Relaxed structures: amorphous Co44Fe30Hf15B11

A learned potential made each cell by melting and quenching, and DFT then relaxed it at 0 K.

A cell of the glass, with its volume free (B11Co43Fe29Hf15), relaxed in r2SCAN:
98
Lattice="10.6019 0 0 0 10.6019 0 0 0 10.6019" pbc="T T T"
Hf 4.942 2.275 0.082
Hf 8.051 1.24 0.336
Co 9.546 7.667 0.387
B 9.361 4.048 0.528
B 10.236 5.729 0.62
Co 3.328 4.376 0.746
Fe 10.543 2.157 0.825
Co 2.366 2.289 0.788
B 5.452 7.696 1.003
Fe 3.53 8.849 1.115
Fe 1.844 0.062 1.19
Fe 8.263 5.705 1.251
Hf 1.899 6.479 1.503
Co 0.666 8.777 1.552
Hf 5.593 5.213 1.748
B 10.44 0.118 1.827
Fe 8.676 9.56 1.846
Hf 5.802 10.012 1.846
Co 7.228 7.693 1.89
Fe 6.319 2.154 2.299
Fe 10.258 4.565 2.381
Fe 8.205 3.429 2.452
Co 3.62 0.74 2.595
Co 4.057 2.971 2.597
Fe 1.848 3.733 2.628
Co 4.538 7.456 2.781
Co 1.015 1.513 2.948
Fe 9.165 1.145 3.089
Hf 9.784 7.277 3.054
B 0.968 5.62 3.54
Fe 7.659 5.556 3.609
Hf 2.525 9.164 3.615
Co 10.401 9.785 3.737
Fe 3.353 5.489 3.872
Co 5.757 3.805 3.951
B 5.384 5.995 4.027
Co 7.539 10.03 4.002
Fe 6.627 7.666 4.135
Fe 5.39 1.134 4.197
Co 7.504 1.963 4.488
Co 5.033 9.428 4.508
Hf 9.944 3.039 4.827
Co 1.42 4.353 4.939
Co 9.794 5.604 4.992
Hf 3.429 2.937 5.269
Co 7.622 4.129 5.396
Fe 4.152 7.289 5.409
Hf 1.127 0.668 5.452
Hf 1.319 6.961 5.476
Co 3.834 0.415 5.726
Co 9.209 0.619 5.69
Co 5.496 5.165 5.876
Co 7.845 6.42 5.998
Hf 9.275 8.779 6.011
Co 5.887 2.686 6.209
Co 6.715 8.74 6.156
Fe 6.648 0.409 6.479
Co 3.173 5.279 6.501
Co 2.078 9.183 6.532
B 5.965 6.992 6.594
Fe 8.188 2.333 6.906
Co 9.086 4.413 7.158
Fe 9.784 6.561 7.386
Hf 4.58 9.157 7.438
Co 10.564 1.986 7.509
Hf 0.961 4.363 7.536
B 0.586 8.143 7.574
Co 2.51 0.647 7.686
Fe 4.493 3.814 7.772
Co 2.484 7.075 7.76
Co 4.636 1.409 7.91
B 7.446 9.434 7.938
Co 0.213 10.221 7.879
Fe 6.929 4.984 7.988
Co 4.791 6.471 8.132
Fe 7.278 7.438 8.195
Co 8.547 0.433 8.31
Fe 6.677 2.473 8.66
Fe 9.443 8.517 8.819
Co 2.726 2.858 9.055
Fe 6.15 0.107 9.21
Fe 9.136 3.161 9.207
Fe 2.805 5.339 9.27
B 10.075 1.26 9.387
B 0.638 2.663 9.368
Fe 0.554 6.586 9.419
Co 8.952 5.582 9.476
Co 1.41 0.875 9.625
Hf 1.841 8.89 9.565
Co 5.172 4.673 9.782
Co 5.134 8.666 9.834
Fe 3.713 0.139 9.933
Co 6.606 6.586 10.254
Co 7.619 9.142 10.262
Co 0.842 4.314 10.47
Co 10.086 10.186 10.483
Fe 7.254 3.955 10.555
Co 4.05 6.737 10.595

A cell of the glass, with its volume free (B11Co45Fe31Hf15), relaxed in r2SCAN:
102
Lattice="10.7143 0 0 0 10.7143 0 0 0 10.7143" pbc="T T T"
Co 7.178 3.484 0.292
Hf 9.263 5.501 0.273
Fe 1.166 10.23 0.311
Fe 9.622 8.586 0.418
Fe 9.279 0.389 0.52
Fe 0.823 3.634 0.535
Hf 5.761 5.568 0.489
Fe 2.739 1.348 0.561
Fe 3.332 3.832 0.796
Fe 1.201 6.313 0.853
Co 7.188 9.52 0.868
Co 5.016 10.571 1.272
Co 5.161 2.494 1.355
Co 3.005 8.751 1.396
Co 0.499 1.378 1.545
Co 9.012 2.737 1.588
B 0.926 8.574 1.61
Co 3.511 6.101 1.699
Co 7.88 7.158 1.738
Co 5.405 8.162 1.695
B 10.472 9.887 1.916
B 7.674 5.219 2.08
Fe 7.217 1.182 2.298
Fe 10.23 7.218 2.443
Fe 1.584 4.934 2.638
Fe 2.497 2.478 2.681
Co 9.707 4.968 2.677
Co 6.673 3.789 2.788
Co 8.583 9.385 2.796
Co 5.781 6.247 3.049
B 3.995 7.534 2.966
Fe 4.35 4.069 3.11
Co 1.921 7.485 3.098
Hf 1.879 10.507 3.093
Co 4.475 1.083 3.159
Fe 0.107 2.97 3.193
Fe 9.81 0.674 3.338
B 6.979 8.033 3.282
Co 6.179 9.894 3.255
Co 3.931 9.356 3.693
Co 0.107 8.953 3.818
Co 8.412 2.84 3.879
Fe 3.346 6.005 4.278
Hf 8.202 6.165 4.372
Fe 7.67 0.351 4.505
Co 2.162 3.962 4.646
Fe 0.632 6.103 4.799
B 9.445 9.897 4.9
Co 0.791 1.848 5.025
Co 5.607 5.034 5.041
Hf 5.982 2.421 5.071
Co 10.082 4.108 5.102
Hf 5.304 7.742 5.136
Co 7.716 8.789 5.118
Hf 3.097 1.547 5.318
Co 2.114 8.06 5.404
Co 5.399 10.521 5.414
Co 10.257 8.056 5.868
Fe 0.763 10.351 5.863
Hf 9.199 1.668 6.01
B 3.936 3.726 5.973
Co 3.322 9.878 6.102
Fe 7.822 4.096 6.235
B 8.441 7.562 6.446
Fe 3.448 5.714 6.602
Co 9.637 5.677 6.786
Fe 6.949 6.258 6.81
Co 7.133 0.116 6.893
Hf 1.308 3.795 6.988
Fe 9.168 9.77 7.051
Co 5.579 4.27 7.233
Fe 1.207 6.639 7.25
B 0.864 8.749 7.43
Co 0.429 1.37 7.523
Fe 4.352 1.996 7.509
Fe 6.736 8.522 7.533
B 3.654 3.873 7.74
Co 9.448 3.478 7.806
Hf 3.698 8.066 7.844
Fe 5.129 10.478 8.04
Hf 6.916 2.316 8.298
Hf 2.349 0.171 8.431
Hf 9.422 7.517 8.554
Co 9.051 1.044 8.669
Co 5.514 6.273 8.653
Fe 7.601 4.97 8.856
Fe 0.114 4.982 9.007
Co 10.519 10.002 9.013
Co 2.525 2.763 9.217
Fe 7.858 9.835 9.332
Hf 2.833 5.392 9.356
Co 4.947 3.758 9.494
Hf 1.408 8.059 9.742
Co 5.674 8.478 9.713
Co 0.469 1.684 9.848
Fe 4.702 1.461 9.929
Co 9.229 2.958 10.008
Co 7.504 7.294 10.092
Co 3.718 9.79 10.144
B 5.801 10.395 10.071
Co 3.836 7.36 10.43
Fe 7.08 1.201 10.676

A cell of the glass, with its volume free (B11Co43Fe29Hf15), relaxed in r2SCAN:
98
Lattice="10.6038 0 0 0 10.6038 0 0 0 10.6038" pbc="T T T"
B 8.608 2.792 0.134
Co 8.869 5.268 0.101
Co 10.551 3.359 0.181
Co 1.698 8.153 0.497
Co 1.022 5.341 0.58
B 2.321 10.203 0.817
Co 1.274 1.321 0.912
B 5.688 3.372 0.94
Fe 6.839 1.621 1.049
Fe 10.27 7.161 1.325
Co 6.525 7.967 1.398
Hf 8.373 9.959 1.459
Fe 4.389 7 1.647
Co 6.186 5.366 1.656
Fe 5.472 9.917 1.712
Hf 3.929 1.386 1.778
Co 7.975 3.774 1.757
Co 3.85 4.289 1.877
Co 0.44 9.834 1.907
Fe 9.748 1.936 2.018
Co 8.17 6.576 2.052
Fe 2.199 6.25 2.342
Fe 2.981 9.008 2.321
Co 9.915 4.866 2.393
B 1.02 7.987 2.607
Hf 1.473 3.326 2.738
Co 5.946 3.218 2.886
Co 1.621 0.65 3.526
Co 8.214 2.428 3.748
Co 9.731 0.275 3.755
Hf 6.467 0.646 3.78
Fe 4.932 5.251 3.844
Hf 5.909 8.095 3.824
Hf 9.327 8.271 3.826
Co 3.944 2.655 4.031
Co 4.01 10.246 3.957
Co 3.419 7.309 4.06
Co 2.726 4.88 4.305
Hf 7.774 5.179 4.301
Fe 1.552 8.81 4.378
Hf 0.411 5.857 4.516
Fe 10.397 2.461 4.86
Fe 6.139 3.048 5.123
B 2.51 10.475 5.379
Co 2.167 1.989 5.485
B 8.39 3.151 5.548
Fe 8.492 10.171 5.708
Co 5.213 6.674 5.784
Co 6.012 9.71 5.842
Fe 0.397 0.083 5.875
Fe 4.418 1.14 5.924
Co 4.064 4.059 6.048
B 5.914 4.839 6.027
Co 7.586 7.931 5.971
Co 3.83 8.985 6.047
Co 10.505 8.158 6.102
Co 1.624 4.043 6.297
Co 6.768 1.332 6.433
Co 9.084 6.238 6.424
B 1.831 9.082 6.418
Co 9.959 4.152 6.578
B 6.992 6.066 6.644
Hf 2.638 6.691 6.635
Co 9.017 1.719 6.761
Co 7.538 4.024 7.081
Fe 2.462 0.182 7.438
Fe 5.479 2.989 7.679
Co 3.216 2.291 7.834
Co 7.318 9.922 7.822
Fe 5.475 5.383 8.047
Hf 5.553 7.999 7.967
Fe 8.886 8.263 7.994
Hf 0.589 1.977 8.121
Co 0.789 8.756 8.121
Co 9.776 10.444 8.112
Fe 4.984 0.202 8.233
Fe 3.309 4.521 8.181
Co 3.022 8.774 8.462
Fe 0.989 4.414 8.557
Fe 7.892 5.895 8.586
Co 9.247 3.632 8.831
Hf 7.465 1.561 8.993
Hf 10.535 6.553 9.085
B 8.454 9.882 9.556
Co 1.272 10.318 9.716
Co 3.24 0.732 9.79
Hf 3.058 6.505 9.798
Co 4.995 2.363 9.914
Co 6.963 3.998 9.917
Fe 6.495 9.532 10.042
Fe 4.76 4.722 10.25
Fe 6.044 6.606 10.2
Fe 10.142 8.98 10.217
Fe 9.758 0.979 10.344
Fe 8.209 7.688 10.275
B 5.31 0.492 10.436
Hf 2.509 3.228 10.38
Fe 4.105 9.134 10.533

A cell of the glass, with its volume free (B11Co45Fe31Hf15), relaxed in r2SCAN:
102
Lattice="10.7262 0 0 0 10.7262 0 0 0 10.7262" pbc="T T T"
Co 5.585 5.484 0.023
Fe 3.183 5.379 0.052
Fe 5.668 2.963 0.353
Co 1.675 7.843 0.39
Fe 9.985 8.238 0.411
Co 3.991 7.587 0.478
Fe 7.522 8.903 0.489
B 6.033 7.43 0.66
Co 1.493 4.114 0.808
Co 6.799 0.651 0.892
Co 7.864 3.04 1.026
Co 5.252 9.484 0.983
Fe 2.759 9.933 1.139
Hf 1.163 1.519 1.343
Co 10.688 6.064 1.392
Hf 8.035 6.032 1.534
Fe 3.845 1.492 1.618
Co 4.01 3.949 1.597
Co 0.01 10.027 1.656
Co 10.232 3.643 2.005
Fe 9.19 1.474 2.068
Co 4.982 6.202 2.182
Co 6.137 4.164 2.409
Fe 2.572 6.033 2.389
Co 6.632 1.872 2.802
B 0.906 4.859 2.751
Fe 6.199 8.04 2.806
Co 3.385 8.236 2.799
Co 2.323 3.409 2.963
Hf 7.857 10.025 2.977
Hf 0.679 7.984 3.054
Co 8.319 3.767 3.278
Hf 4.683 10.513 3.333
Co 1.928 10.458 3.491
Fe 9.884 5.477 3.719
B 2.673 1.567 3.79
Fe 4.621 2.529 3.802
Co 6.768 5.889 3.879
Co 10.264 10.599 3.874
Fe 4.26 4.888 4.119
Co 8.521 1.614 4.226
Hf 0.179 2.643 4.191
Fe 8.895 7.803 4.2
Co 4.691 7.27 4.512
Co 1.482 5.018 4.668
Fe 6.653 3.627 4.838
Co 2.639 3.026 5.339
Co 5.737 9.419 5.344
Hf 6.59 1.032 5.549
Co 7.005 7.617 5.527
Fe 3.125 9.556 5.489
Fe 8.294 5.554 5.568
Hf 2.316 7.22 5.577
Fe 1.449 0.793 5.651
Co 3.914 0.947 5.694
B 10.523 4.783 5.693
Co 10.54 6.86 5.665
Fe 0.239 9.346 5.746
Co 8.441 9.83 5.656
Co 8.964 3.304 5.875
Co 9.685 1.068 6.109
Co 4.781 3.187 6.205
Fe 5.881 5.516 6.221
Co 3.655 5.352 6.355
Fe 0.706 3.14 6.831
Fe 4.857 7.726 6.909
Co 8.914 7.902 6.856
B 2.685 3.914 7.206
Co 1.257 5.497 7.194
B 6.783 8.725 7.342
B 0.45 1.167 7.446
Co 7.185 3.719 7.371
Fe 4.778 10.082 7.439
B 2.993 8.733 7.474
B 7.944 1.547 7.65
Fe 5.719 1.723 7.723
Fe 3.027 1.904 7.832
Hf 9.54 5.223 7.829
Co 9.895 10.288 7.941
Fe 1.924 10.471 7.872
Co 7.051 6.602 8.018
Co 9.588 2.401 8.196
Hf 0.546 8.078 8.265
Co 7.111 10.532 8.369
Hf 3.26 6.658 8.645
Hf 4.79 3.983 8.712
Fe 1.776 3.965 9.038
Fe 8.348 8.591 8.978
Fe 0.829 1.67 9.337
Fe 5.715 8.423 9.313
Co 7.25 2.291 9.475
Fe 3.213 9.229 9.52
Co 7.418 4.677 9.652
B 2.474 0.588 9.94
Hf 4.897 0.586 9.877
Fe 0.752 6.007 9.929
Co 9.099 6.492 9.926
B 7.103 6.893 10.083
Co 0.858 10.079 10.182
Hf 9.086 0.435 10.275
Co 3.087 2.581 10.415
Hf 9.838 3.732 10.378
